Relaxed point defects in YZr2N3 (I4/mmm)

Each is one defect in a periodic cell, named by the atoms that it adds and removes. Nearby atoms may have rearranged, and its site needn't be the most stable one. Unless it was free, the lattice is the bulk crystal's, which may come from another functional.

Cu in place of one Y atom (CuN27Y8Zr18), relaxed in r2SCAN:
54
Lattice="-4.9699 -4.9699 -6.9984 -4.9699 4.9699 -6.9984 4.9699 4.9699 -6.9984" pbc="T T T"
Zr -3.319 3.315 -18.654
N -3.31 3.312 -16.41
N -8.277 1.66 -14.016
N -4.972 1.655 -14.003
N -1.688 1.688 -14.015
Y -3.32 3.319 -14.003
Y -0.006 3.266 -14.001
N -1.651 4.972 -14.008
Y -0.006 6.679 -14.001
Cu -9.536 0.004 -13.575
Zr -4.967 -1.66 -11.657
Zr -1.645 1.643 -11.692
Zr -4.967 1.665 -11.657
Zr 1.651 1.66 -11.655
Zr -1.661 4.972 -11.659
Zr 1.658 4.973 -11.657
N -6.631 0.003 -11.596
N -3.299 0.002 -11.608
N -0.017 0.003 -11.552
N -3.311 3.312 -11.592
N 0.001 3.301 -11.605
N 0 6.644 -11.605
N -4.971 -1.667 -9.398
N -1.663 -1.66 -9.419
Zr -3.308 0.003 -9.352
N -4.971 1.672 -9.398
N -1.663 1.665 -9.419
N 1.66 1.663 -9.412
Zr -0.006 3.31 -9.351
N -1.669 4.973 -9.398
N 1.668 4.972 -9.4
Zr -0.005 6.634 -9.351
Zr -6.63 0.002 -9.342
Zr -0.005 0.003 -9.326
Zr -3.35 3.355 -9.329
Y -1.67 -1.663 -7.006
N -3.324 0.003 -7.003
N -0.02 0.003 -7.032
Y -1.67 1.668 -7.006
Y 1.65 1.656 -7.005
N -3.307 3.316 -7.017
N -0.002 3.321 -7.005
N 3.281 3.286 -7.017
Y -1.678 4.972 -7.003
Y 1.713 4.972 -7.004
Zr -0.012 0.003 -4.691
Zr 3.325 3.333 -4.694
N -1.665 -1.661 -4.592
N -1.665 1.666 -4.592
N 1.659 1.663 -4.594
N -0.01 0.003 -2.476
Zr -1.622 -1.619 -2.307
Zr -1.622 1.624 -2.307
Zr 1.62 1.62 -2.331

Cu in place of one Zr atom (CuN27Y9Zr17), relaxed in r2SCAN:
54
Lattice="-4.9699 -4.9699 -6.9984 -4.9699 4.9699 -6.9984 4.9699 4.9699 -6.9984" pbc="T T T"
Zr -3.356 3.355 -18.632
N -3.267 3.253 -16.414
Cu -4.486 4.975 -16.01
N -4.971 1.668 -14.016
N -1.661 1.66 -13.985
Y -3.309 3.313 -14.004
N -1.655 4.973 -14.001
N -4.961 4.973 -13.873
N -0.011 0.003 -11.662
Zr -4.979 -1.667 -11.644
Zr -1.618 -1.61 -11.612
N -6.634 0.003 -11.595
N -3.312 0.002 -11.596
Zr -1.619 1.616 -11.613
Zr 1.613 1.619 -11.633
Zr -4.978 1.672 -11.645
N -3.321 3.32 -11.608
N -0.002 3.309 -11.594
Zr -1.669 4.972 -11.64
Zr 1.668 4.973 -11.643
N -0.003 6.636 -11.595
N -1.763 -1.749 -9.425
N -4.975 -1.632 -9.397
Zr -6.614 0.002 -9.359
Zr -3.294 0.002 -9.365
N -4.976 1.637 -9.397
N 1.704 1.722 -9.416
N -1.762 1.753 -9.425
Zr -3.357 3.346 -9.356
Zr -0.013 3.298 -9.362
N -1.639 4.972 -9.399
N 1.626 4.972 -9.397
Zr -0.012 6.647 -9.362
N -3.31 -3.306 -6.979
Y -4.967 -1.661 -7
Y -1.643 -1.641 -7.044
N -3.302 0.003 -7.023
Y -1.644 1.647 -7.044
Y -4.967 1.666 -7
Y 1.661 1.662 -7.005
N -3.31 3.311 -6.98
N -0.001 3.307 -7.018
N 3.309 3.315 -6.987
Y -1.666 4.972 -7.003
Y 1.659 4.973 -7.003
Zr -0.007 0.003 -4.67
N -1.659 -1.656 -4.615
N -1.66 1.661 -4.616
N 1.649 1.655 -4.609
Zr -1.635 -1.625 -2.352
N -0.022 0.002 -2.43
Zr -1.635 1.63 -2.352
Zr 1.612 1.63 -2.357
Y -0.004 0.003 -0.037

Cu in place of one N atom (CuN26Y9Zr18), relaxed in r2SCAN:
54
Lattice="-4.9699 -4.9699 -6.9984 -4.9699 4.9699 -6.9984 4.9699 4.9699 -6.9984" pbc="T T T"
Zr -4.97 1.68 -16.353
N -3.289 3.289 -16.371
Zr -1.68 4.97 -16.353
Zr -1.667 1.667 -16.328
Y -6.637 0 -13.988
Y -3.302 0 -13.988
N -4.97 1.652 -13.987
N -1.671 1.671 -14.049
Y -3.311 3.311 -14.008
Y 0 3.302 -13.988
N -1.652 4.97 -13.987
Y 0 6.637 -13.988
Zr -4.97 -1.625 -11.649
N -6.578 0 -11.601
N -3.362 0 -11.601
Cu 0 0 -11.636
Zr -4.97 1.625 -11.649
Zr -1.756 1.756 -11.633
N -3.35 3.35 -11.593
N 0 3.362 -11.601
Zr -1.625 4.97 -11.649
Zr 1.625 4.97 -11.649
N 0 6.578 -11.601
N -4.97 -1.655 -9.399
N -1.681 -1.681 -9.372
Zr -3.29 0 -9.354
N -4.97 1.655 -9.399
N -1.681 1.681 -9.372
N 1.681 1.681 -9.372
Zr 0 3.29 -9.354
N -1.655 4.97 -9.399
N 1.655 4.97 -9.399
Zr -3.303 -3.303 -9.33
Zr -3.303 3.303 -9.33
Zr 3.303 3.303 -9.33
Zr 0 0 -9.226
N -3.299 -3.299 -7.051
N -3.299 3.299 -7.051
N 3.299 3.299 -7.051
Y -1.659 -1.659 -7.009
N -3.317 0 -6.989
Y -1.659 1.659 -7.009
Y 1.659 1.659 -7.009
N 0 3.317 -6.989
N 0 0 -6.948
Zr 0 0 -4.66
Zr -3.214 -3.214 -4.635
N -1.62 -1.62 -4.595
N -1.62 1.62 -4.595
N 1.62 1.62 -4.595
Zr -3.214 3.214 -4.635
Zr 3.214 3.214 -4.635
N 0 0 -2.417
Y 0 0 -0.124

Pb in place of one Y atom (N27PbY8Zr18), relaxed in r2SCAN:
54
Lattice="-4.9699 -4.9699 -6.9984 -4.9699 4.9699 -6.9984 4.9699 4.9699 -6.9984" pbc="T T T"
Zr -3.299 3.299 -18.632
N -3.313 3.313 -16.396
N -4.97 1.651 -13.997
N -1.733 1.733 -13.997
Y -3.328 3.328 -13.997
N -1.651 4.97 -13.997
Zr -1.671 -1.671 -11.634
Zr -4.97 -1.649 -11.646
N -6.638 0 -11.604
N -3.301 0 -11.604
Zr -4.97 1.649 -11.646
Zr -1.671 1.671 -11.634
Zr 1.671 1.671 -11.634
N -3.313 3.313 -11.598
N 0 3.301 -11.604
Zr -1.649 4.97 -11.646
Zr 1.649 4.97 -11.646
N 0 6.638 -11.604
N 0 0 -11.503
N -4.97 -1.668 -9.392
N -1.657 -1.657 -9.397
N -4.97 1.668 -9.392
N -1.657 1.657 -9.397
N 1.657 1.657 -9.397
Zr -3.299 3.299 -9.361
N -1.668 4.97 -9.392
N 1.668 4.97 -9.392
Zr -6.619 0 -9.349
Zr -3.321 0 -9.349
Zr 0 0 -9.321
Zr 0 3.321 -9.349
Zr 0 6.619 -9.349
N -3.237 -3.237 -6.998
Y -4.97 -1.667 -6.998
Y -1.642 -1.642 -6.998
N -3.319 0 -6.998
N 0 0 -6.998
Y -1.642 1.642 -6.998
Y 1.642 1.642 -6.998
Y -4.97 1.667 -6.998
N -3.237 3.237 -6.998
N 3.237 3.237 -6.998
N 0 3.319 -6.998
Y -1.667 4.97 -6.998
Y 1.667 4.97 -6.998
Zr 0 0 -4.676
N -1.657 -1.657 -4.6
N -1.657 1.657 -4.6
N 1.657 1.657 -4.6
N 0 0 -2.494
Zr -1.671 -1.671 -2.363
Zr -1.671 1.671 -2.363
Zr 1.671 1.671 -2.363
Pb 0 0 0

Pb in place of one Zr atom (N27PbY9Zr17), relaxed in r2SCAN:
54
Lattice="-4.9699 -4.9699 -6.9984 -4.9699 4.9699 -6.9984 4.9699 4.9699 -6.9984" pbc="T T T"
N -3.192 3.192 -16.442
N -4.97 1.672 -14.022
N -1.663 1.663 -13.978
Y -3.312 3.312 -13.999
N -1.672 4.97 -14.022
N 0 0 -11.679
Zr -1.677 1.677 -11.654
Zr -4.97 -1.638 -11.643
N -6.652 0 -11.607
N -3.287 0 -11.607
Zr -4.97 1.638 -11.643
N -3.317 3.317 -11.604
N 0 3.287 -11.607
Zr -1.638 4.97 -11.643
Zr 1.638 4.97 -11.643
N 0 6.652 -11.607
N -1.778 -1.778 -9.444
N -4.97 -1.674 -9.388
Zr -6.556 0 -9.368
Zr -3.383 0 -9.368
N -4.97 1.674 -9.388
N -1.778 1.778 -9.444
N 1.778 1.778 -9.444
Zr 0 3.383 -9.368
N -1.674 4.97 -9.388
N 1.674 4.97 -9.388
Zr 0 6.556 -9.368
Pb 0 0 -9.279
Zr -3.34 3.34 -9.341
N -3.307 -3.307 -6.98
Y -4.97 -1.655 -7
Y -1.658 -1.658 -7.001
N -3.298 0 -7.023
Y -4.97 1.655 -7
Y -1.658 1.658 -7.001
Y 1.658 1.658 -7.001
N -3.307 3.307 -6.98
N 0 3.298 -7.023
N 3.307 3.307 -6.98
Y -1.655 4.97 -7
Y 1.655 4.97 -7
N 0 0 -6.702
Zr -3.293 -3.293 -4.656
Zr -3.293 3.293 -4.656
Zr 3.293 3.293 -4.656
N -1.652 -1.652 -4.606
Zr 0 0 -4.621
N -1.652 1.652 -4.606
N 1.652 1.652 -4.606
N 0 0 -2.385
Zr -1.63 -1.63 -2.342
Zr -1.63 1.63 -2.342
Zr 1.63 1.63 -2.342
Y 0 0 -0.011

Pb in place of one N atom (N26PbY9Zr18), relaxed in r2SCAN:
54
Lattice="-4.9699 -4.9699 -6.9984 -4.9699 4.9699 -6.9984 4.9699 4.9699 -6.9984" pbc="T T T"
Zr -4.97 1.678 -16.352
Zr -1.678 4.97 -16.352
N -3.285 3.285 -16.348
N -1.676 1.676 -14.081
Y -6.64 0 -13.976
Y -3.3 0 -13.976
N -4.97 1.647 -13.996
Y -3.305 3.305 -14
Y 0 3.3 -13.976
N -1.647 4.97 -13.996
Y 0 6.64 -13.976
Pb 0 0 -11.672
Zr -4.97 -1.638 -11.649
N -6.556 0 -11.59
N -3.384 0 -11.59
Zr -4.97 1.638 -11.649
Zr -1.849 1.849 -11.612
N -3.375 3.375 -11.604
N 0 3.384 -11.59
Zr -1.638 4.97 -11.649
Zr 1.638 4.97 -11.649
N 0 6.556 -11.59
N -4.97 -1.647 -9.387
Zr -3.292 0 -9.353
N -4.97 1.647 -9.387
Zr 0 3.292 -9.353
N -1.647 4.97 -9.387
N 1.647 4.97 -9.387
N -1.685 -1.685 -9.349
N -1.685 1.685 -9.349
N 1.685 1.685 -9.349
Zr -3.308 3.308 -9.342
Zr 0 0 -9.082
N -3.294 -3.294 -7.083
N -3.294 3.294 -7.083
N 3.294 3.294 -7.083
Y -1.665 -1.665 -7.001
N -3.323 0 -6.998
Y -1.665 1.665 -7.001
Y 1.665 1.665 -7.001
N 0 3.323 -6.998
N 0 0 -6.941
Zr 0 0 -4.659
Zr -3.121 -3.121 -4.613
N -1.595 -1.595 -4.606
N -1.595 1.595 -4.606
N 1.595 1.595 -4.606
Zr -3.121 3.121 -4.613
Zr 3.121 3.121 -4.613
N 0 0 -2.473
Zr -1.662 -1.662 -2.343
Zr -1.662 1.662 -2.343
Zr 1.662 1.662 -2.343
Y 0 0 -0.285

V in place of one Y atom (N27VY8Zr18, net moment 2.1 μB), relaxed in r2SCAN:
54
Lattice="-4.9699 -4.9699 -6.9984 -4.9699 4.9699 -6.9984 4.9699 4.9699 -6.9984" pbc="T T T"
Zr -3.34 3.34 -18.663
N -3.307 3.307 -16.398
N -1.606 1.606 -13.997
N -4.97 1.654 -13.997
Y -3.302 3.302 -13.997
N -1.654 4.97 -13.997
Zr -1.63 -1.63 -11.665
N 0 0 -11.673
Zr -1.63 1.63 -11.665
Zr 1.63 1.63 -11.665
Zr -4.97 -1.667 -11.643
N -6.632 0 -11.606
N -3.308 0 -11.606
Zr -4.97 1.667 -11.643
N -3.307 3.307 -11.595
N 0 3.308 -11.606
Zr -1.667 4.97 -11.643
Zr 1.667 4.97 -11.643
N 0 6.632 -11.606
N -4.97 -1.662 -9.389
N -1.663 -1.663 -9.4
Zr -6.637 0 -9.352
Zr -3.303 0 -9.352
N -4.97 1.662 -9.389
N -1.663 1.663 -9.4
N 1.663 1.663 -9.4
Zr 0 3.303 -9.352
N -1.662 4.97 -9.389
N 1.662 4.97 -9.389
Zr 0 6.637 -9.352
Zr 0 0 -9.336
Zr -3.34 3.34 -9.331
N -3.364 -3.364 -6.998
Y -4.97 -1.686 -6.998
Y -1.668 -1.668 -6.998
N -3.316 0 -6.998
N 0 0 -6.998
Y -4.97 1.686 -6.998
Y -1.668 1.668 -6.998
Y 1.668 1.668 -6.998
N 0 3.316 -6.998
N -3.364 3.364 -6.998
N 3.364 3.364 -6.998
Y -1.686 4.97 -6.998
Y 1.686 4.97 -6.998
Zr 0 0 -4.661
N -1.663 -1.663 -4.597
N -1.663 1.663 -4.597
N 1.663 1.663 -4.597
Zr -1.63 -1.63 -2.332
N 0 0 -2.324
Zr -1.63 1.63 -2.332
Zr 1.63 1.63 -2.332
V 0 0 0

V in place of one Zr atom (N27VY9Zr17, net moment 2.1 μB), relaxed in r2SCAN:
54
Lattice="-4.9699 -4.9699 -6.9984 -4.9699 4.9699 -6.9984 4.9699 4.9699 -6.9984" pbc="T T T"
Zr -3.327 3.327 -18.628
N -3.316 3.316 -16.405
N -4.97 1.661 -14.008
N -1.66 1.66 -13.978
Y -3.324 3.324 -14.017
N -1.661 4.97 -14.008
Zr -4.97 -1.656 -11.64
Zr -1.643 -1.643 -11.629
N -6.635 0 -11.598
N -3.305 0 -11.598
N 0 0 -11.578
Zr -1.643 1.643 -11.629
Zr 1.643 1.643 -11.629
Zr -4.97 1.656 -11.64
N -3.311 3.311 -11.606
N 0 3.305 -11.598
Zr -1.656 4.97 -11.64
Zr 1.656 4.97 -11.64
N 0 6.635 -11.598
N -1.654 -1.654 -9.407
N -4.97 -1.641 -9.394
Zr -6.642 0 -9.356
Zr -3.298 0 -9.356
V 0 0 -9.361
N -4.97 1.641 -9.394
N -1.654 1.654 -9.407
N 1.654 1.654 -9.407
Zr 0 3.298 -9.356
N -1.641 4.97 -9.394
N 1.641 4.97 -9.394
Zr 0 6.642 -9.356
Zr -3.342 3.342 -9.35
N -3.31 -3.31 -6.98
Y -4.97 -1.66 -7.001
Y -1.646 -1.646 -7.019
N -3.309 0 -7.01
Y -1.646 1.646 -7.019
Y 1.646 1.646 -7.019
Y -4.97 1.66 -7.001
N -3.31 3.31 -6.98
N 0 3.309 -7.01
N 3.31 3.31 -6.98
Y -1.66 4.97 -7.001
Y 1.66 4.97 -7.001
N 0 0 -6.947
N -1.659 -1.659 -4.607
Zr 0 0 -4.65
N -1.659 1.659 -4.607
N 1.659 1.659 -4.607
Zr -1.628 -1.628 -2.351
N 0 0 -2.395
Zr -1.628 1.628 -2.351
Zr 1.628 1.628 -2.351
Y 0 0 -0.006

V in place of one N atom (N26VY9Zr18, net moment 2.6 μB), relaxed in r2SCAN:
54
Lattice="-4.9699 -4.9699 -6.9984 -4.9699 4.9699 -6.9984 4.9699 4.9699 -6.9984" pbc="T T T"
V -4.964 4.972 -18.807
N -6.661 3.277 -16.351
N -3.27 3.277 -16.351
N -3.27 6.668 -16.351
Zr -8.26 1.678 -16.319
Zr -4.965 1.658 -16.329
Zr -1.671 1.678 -16.319
Zr -4.965 4.973 -16.318
Zr -1.671 8.267 -16.319
N -8.251 1.687 -14.086
N -1.68 1.687 -14.086
N -1.68 8.258 -14.086
Y -6.644 0.003 -13.965
Y -3.287 0.003 -13.965
N -4.965 1.649 -13.987
Y -6.622 3.316 -13.999
Y -3.309 3.316 -13.999
Y 0.005 3.294 -13.965
N -4.965 4.973 -13.962
N -1.642 4.972 -13.987
Y -3.309 6.629 -13.999
Y 0.005 6.651 -13.965
Zr -4.965 -1.632 -11.646
N -6.539 0.003 -11.574
N -3.392 0.003 -11.574
Zr -4.965 1.637 -11.646
Zr -8.189 1.749 -11.608
Zr -1.741 1.748 -11.609
N -6.59 3.347 -11.591
N -3.34 3.347 -11.591
N 0.004 3.399 -11.574
Zr -4.965 4.973 -11.649
Zr -1.63 4.973 -11.646
Zr 1.639 4.973 -11.646
N 0.004 6.546 -11.574
N -3.339 6.598 -11.591
Zr -1.741 8.197 -11.608
N -4.966 4.972 -9.45
N -4.965 -1.657 -9.381
N -4.965 1.662 -9.381
N -1.691 1.699 -9.353
N -1.655 4.972 -9.381
N 1.664 4.972 -9.381
Zr -6.621 0.002 -9.331
Zr -3.31 0.002 -9.331
Zr -3.29 3.297 -9.32
Zr 0.004 3.317 -9.331
Y -4.966 4.973 -7.213
N -3.281 3.288 -7.088
N -3.319 0.002 -6.989
Y -1.652 1.659 -7
N 0.005 3.326 -6.988
N -1.62 1.628 -4.593
Zr -3.219 3.225 -4.61

Li in place of one Y atom (LiN27Y8Zr18), relaxed in r2SCAN:
54
Lattice="-4.9699 -4.9699 -6.9984 -4.9699 4.9699 -6.9984 4.9699 4.9699 -6.9984" pbc="T T T"
Zr -3.34 3.34 -18.683
N -3.311 3.311 -16.409
N -4.97 1.653 -13.997
N -1.658 1.658 -13.997
Y -3.31 3.31 -13.997
N -1.653 4.97 -13.997
Zr -4.97 -1.665 -11.651
Zr -1.63 -1.63 -11.685
Zr -1.63 1.63 -11.685
Zr 1.63 1.63 -11.685
Zr -4.97 1.665 -11.651
Zr -1.665 4.97 -11.651
Zr 1.665 4.97 -11.651
N -6.636 0 -11.598
N -3.304 0 -11.598
N 0 0 -11.581
N -3.311 3.311 -11.585
N 0 3.304 -11.598
N 0 6.636 -11.598
N -4.97 -1.666 -9.397
N -1.659 -1.659 -9.411
N -4.97 1.666 -9.397
N -1.659 1.659 -9.411
N 1.659 1.659 -9.411
N -1.666 4.97 -9.397
N 1.666 4.97 -9.397
Zr -6.634 0 -9.344
Zr -3.305 0 -9.344
Zr 0 0 -9.323
Zr -3.34 3.34 -9.311
Zr 0 3.305 -9.344
Zr 0 6.634 -9.344
N -3.312 -3.312 -6.998
Y -4.97 -1.702 -6.998
Y -1.66 -1.66 -6.998
N -3.317 0 -6.998
N 0 0 -6.998
Y -4.97 1.702 -6.998
Y -1.66 1.66 -6.998
Y 1.66 1.66 -6.998
N -3.312 3.312 -6.998
N 0 3.317 -6.998
N 3.312 3.312 -6.998
Y -1.702 4.97 -6.998
Y 1.702 4.97 -6.998
Zr 0 0 -4.674
N -1.659 -1.659 -4.586
N -1.659 1.659 -4.586
N 1.659 1.659 -4.586
N 0 0 -2.416
Zr -1.63 -1.63 -2.312
Zr -1.63 1.63 -2.312
Zr 1.63 1.63 -2.312
Li 0 0 0

Li in place of one Zr atom (LiN27Y9Zr17), relaxed in r2SCAN:
54
Lattice="-4.9699 -4.9699 -6.9984 -4.9699 4.9699 -6.9984 4.9699 4.9699 -6.9984" pbc="T T T"
Zr -3.34 3.34 -18.617
N -3.258 3.258 -16.413
N -4.97 1.665 -14.008
N -1.662 1.662 -13.988
Y -3.329 3.329 -14.025
N -1.665 4.97 -14.008
Zr -4.97 -1.657 -11.641
Zr -1.63 -1.63 -11.618
N -6.634 0 -11.594
N -3.306 0 -11.594
N 0 0 -11.618
Zr -1.63 1.63 -11.618
Zr 1.63 1.63 -11.618
Zr -4.97 1.657 -11.641
N -3.317 3.317 -11.596
N 0 3.306 -11.594
Zr -1.657 4.97 -11.641
Zr 1.657 4.97 -11.641
N 0 6.634 -11.594
N -1.711 -1.711 -9.415
N -4.97 -1.644 -9.396
Zr -6.64 0 -9.36
Zr -3.3 0 -9.36
Li 0 0 -9.45
N -4.97 1.644 -9.396
N -1.711 1.711 -9.415
N 1.711 1.711 -9.415
Zr 0 3.3 -9.36
N -1.644 4.97 -9.396
N 1.644 4.97 -9.396
Zr 0 6.64 -9.36
Zr -3.338 3.338 -9.341
N -3.308 -3.308 -6.989
Y -4.97 -1.661 -6.998
Y -1.641 -1.641 -7.027
N -3.305 0 -7.009
Y -1.641 1.641 -7.027
Y 1.641 1.641 -7.027
Y -4.97 1.661 -6.998
N -3.308 3.308 -6.989
N 0 3.305 -7.009
N 3.308 3.308 -6.989
Y -1.661 4.97 -6.998
Y 1.661 4.97 -6.998
N 0 0 -6.809
Zr 0 0 -4.659
N -1.653 -1.653 -4.598
N -1.653 1.653 -4.598
N 1.653 1.653 -4.598
N 0 0 -2.405
Zr -1.632 -1.632 -2.342
Zr -1.632 1.632 -2.342
Zr 1.632 1.632 -2.342
Y 0 0 -0.011

Li in place of one N atom (LiN26Y9Zr18), relaxed in r2SCAN:
54
Lattice="-4.9699 -4.9699 -6.9984 -4.9699 4.9699 -6.9984 4.9699 4.9699 -6.9984" pbc="T T T"
Zr -4.97 1.685 -16.353
N -3.295 3.295 -16.371
Zr -1.685 4.97 -16.353
Zr -1.667 1.667 -16.321
Y -6.641 0 -13.978
Y -3.299 0 -13.978
N -4.97 1.653 -13.982
N -1.669 1.669 -14.034
Y -3.313 3.313 -14.009
Y 0 3.299 -13.978
N -1.653 4.97 -13.982
Y 0 6.641 -13.978
Li 0 0 -11.81
Zr -4.97 -1.619 -11.645
N -6.574 0 -11.596
N -3.366 0 -11.596
Zr -4.97 1.619 -11.645
Zr -1.759 1.759 -11.622
N -3.35 3.35 -11.589
N 0 3.366 -11.596
Zr -1.619 4.97 -11.645
Zr 1.619 4.97 -11.645
N 0 6.574 -11.596
N -4.97 -1.652 -9.396
N -1.675 -1.675 -9.373
Zr -3.284 0 -9.355
N -4.97 1.652 -9.396
N -1.675 1.675 -9.373
N 1.675 1.675 -9.373
Zr 0 3.284 -9.355
N -1.652 4.97 -9.396
N 1.652 4.97 -9.396
Zr -3.303 -3.303 -9.323
Zr 0 0 -9.284
Zr -3.303 3.303 -9.323
Zr 3.303 3.303 -9.323
N -3.301 -3.301 -7.036
Y -1.657 -1.657 -7.011
N -3.317 0 -6.983
N 0 0 -6.956
Y -1.657 1.657 -7.011
Y 1.657 1.657 -7.011
N -3.301 3.301 -7.036
N 0 3.317 -6.983
N 3.301 3.301 -7.036
Zr 0 0 -4.653
Zr -3.211 -3.211 -4.624
N -1.62 -1.62 -4.59
N -1.62 1.62 -4.59
N 1.62 1.62 -4.59
Zr -3.211 3.211 -4.624
Zr 3.211 3.211 -4.624
N 0 0 -2.407
Y 0 0 -0.147

Sr in place of one Y atom (N27SrY8Zr18), relaxed in r2SCAN:
54
Lattice="-4.9699 -4.9699 -6.9984 -4.9699 4.9699 -6.9984 4.9699 4.9699 -6.9984" pbc="T T T"
Zr -3.308 3.308 -18.65
N -3.311 3.311 -16.401
N -4.97 1.653 -13.997
N -1.721 1.721 -13.997
Y -3.323 3.323 -13.997
N -1.653 4.97 -13.997
Zr -1.662 -1.662 -11.651
Zr -1.662 1.662 -11.651
Zr 1.662 1.662 -11.651
Zr -4.97 -1.657 -11.647
N -6.628 0 -11.598
N -3.312 0 -11.598
Zr -4.97 1.657 -11.647
N -3.311 3.311 -11.592
N 0 3.312 -11.598
Zr -1.657 4.97 -11.647
Zr 1.657 4.97 -11.647
N 0 6.628 -11.598
N 0 0 -11.517
N -4.97 -1.658 -9.397
N -1.659 -1.659 -9.403
N -4.97 1.658 -9.397
N -1.659 1.659 -9.403
N 1.659 1.659 -9.403
N -1.658 4.97 -9.397
N 1.658 4.97 -9.397
Zr -6.627 0 -9.348
Zr -3.313 0 -9.348
Zr 0 0 -9.34
Zr -3.308 3.308 -9.344
Zr 0 3.313 -9.348
Zr 0 6.627 -9.348
N -3.249 -3.249 -6.998
Y -4.97 -1.664 -6.998
Y -1.647 -1.647 -6.998
N -3.317 0 -6.998
N 0 0 -6.998
Y -1.647 1.647 -6.998
Y 1.647 1.647 -6.998
Y -4.97 1.664 -6.998
N -3.249 3.249 -6.998
N 3.249 3.249 -6.998
N 0 3.317 -6.998
Y -1.664 4.97 -6.998
Y 1.664 4.97 -6.998
Zr 0 0 -4.657
N -1.659 -1.659 -4.594
N -1.659 1.659 -4.594
N 1.659 1.659 -4.594
N 0 0 -2.48
Zr -1.662 -1.662 -2.346
Zr -1.662 1.662 -2.346
Zr 1.662 1.662 -2.346
Sr 0 0 0

Sr in place of one Zr atom (N27SrY9Zr17), relaxed in r2SCAN:
54
Lattice="-4.9699 -4.9699 -6.9984 -4.9699 4.9699 -6.9984 4.9699 4.9699 -6.9984" pbc="T T T"
Zr -3.312 3.312 -18.652
N -3.207 3.207 -16.416
N -4.97 1.664 -14.012
N -1.66 1.66 -13.985
Y -3.307 3.307 -13.99
N -1.664 4.97 -14.012
Zr -1.658 -1.658 -11.654
N 0 0 -11.714
Zr -1.658 1.658 -11.654
Zr 1.658 1.658 -11.654
Zr -4.97 -1.652 -11.644
N -6.639 0 -11.599
N -3.301 0 -11.599
Zr -4.97 1.652 -11.644
N -3.313 3.313 -11.6
N 0 3.301 -11.599
Zr -1.652 4.97 -11.644
Zr 1.652 4.97 -11.644
N 0 6.639 -11.599
N -1.763 -1.763 -9.418
N -4.97 -1.667 -9.393
Zr -6.58 0 -9.359
Zr -3.359 0 -9.359
N -4.97 1.667 -9.393
N -1.763 1.763 -9.418
N 1.763 1.763 -9.418
Zr 0 3.359 -9.359
N -1.667 4.97 -9.393
N 1.667 4.97 -9.393
Zr 0 6.58 -9.359
Sr 0 0 -9.293
Zr -3.326 3.326 -9.349
N -3.31 -3.31 -6.987
Y -4.97 -1.658 -6.998
Y -1.663 -1.663 -6.992
N -3.306 0 -7.014
Y -4.97 1.658 -6.998
Y -1.663 1.663 -6.992
Y 1.663 1.663 -6.992
N -3.31 3.31 -6.987
N 0 3.306 -7.014
N 3.31 3.31 -6.987
Y -1.658 4.97 -6.998
Y 1.658 4.97 -6.998
N 0 0 -6.779
N -1.657 -1.657 -4.601
Zr 0 0 -4.646
N -1.657 1.657 -4.601
N 1.657 1.657 -4.601
Zr -1.644 -1.644 -2.351
N 0 0 -2.406
Zr -1.644 1.644 -2.351
Zr 1.644 1.644 -2.351
Y 0 0 -0.026

Sr in place of one N atom (N26SrY9Zr18), relaxed in r2SCAN:
54
Lattice="-4.9699 -4.9699 -6.9984 -4.9699 4.9699 -6.9984 4.9699 4.9699 -6.9984" pbc="T T T"
Sr -4.068 4.973 -19.092
Zr -1.7 4.972 -16.352
Zr -4.975 1.664 -16.329
Zr -1.69 1.672 -16.34
N -3.332 3.327 -16.331
Y -6.623 0.003 -13.998
Y -3.329 0.003 -13.976
N -4.991 1.658 -13.962
N -1.69 1.679 -13.984
Y -3.325 3.312 -13.993
Y -0.018 3.303 -13.973
N -1.673 4.973 -14.006
Y -0.017 6.642 -13.973
Zr -4.966 4.972 -11.652
Zr -4.931 -1.625 -11.631
N -6.595 0.002 -11.556
N -3.358 0.002 -11.611
Zr -4.931 1.63 -11.631
Zr -1.77 1.697 -11.616
N -3.319 3.327 -11.59
N -6.487 3.426 -11.623
N -0.069 3.416 -11.587
Zr -1.634 4.973 -11.615
Zr 1.639 4.972 -11.645
N -0.069 6.529 -11.587
N -3.319 6.618 -11.59
N -4.95 4.973 -9.499
Zr -3.304 -3.283 -9.351
N -1.69 -1.68 -9.354
N -4.992 -1.646 -9.38
N -4.992 1.651 -9.38
N -1.69 1.685 -9.354
Zr -3.304 3.288 -9.351
N -1.689 4.973 -9.369
N 1.611 4.973 -9.353
Zr -3.322 0.003 -9.34
N 1.638 1.648 -9.332
Zr -0.006 3.311 -9.331
Zr 3.28 3.304 -9.341
Zr -0.07 0.003 -9.231
N -3.356 -3.34 -6.99
Y -1.68 -1.656 -7.012
N -3.338 0.003 -6.983
N -0.022 0.003 -7.024
Y -1.68 1.661 -7.012
Y 1.645 1.663 -6.995
N -3.356 3.345 -6.99
N -0.021 3.317 -6.964
N 3.28 3.296 -6.985
N -1.517 1.549 -4.625
Zr 3.2 3.278 -4.618
Zr -3.17 -2.815 -4.504
Zr -3.17 2.82 -4.505
Y -0.158 0.002 -0.367
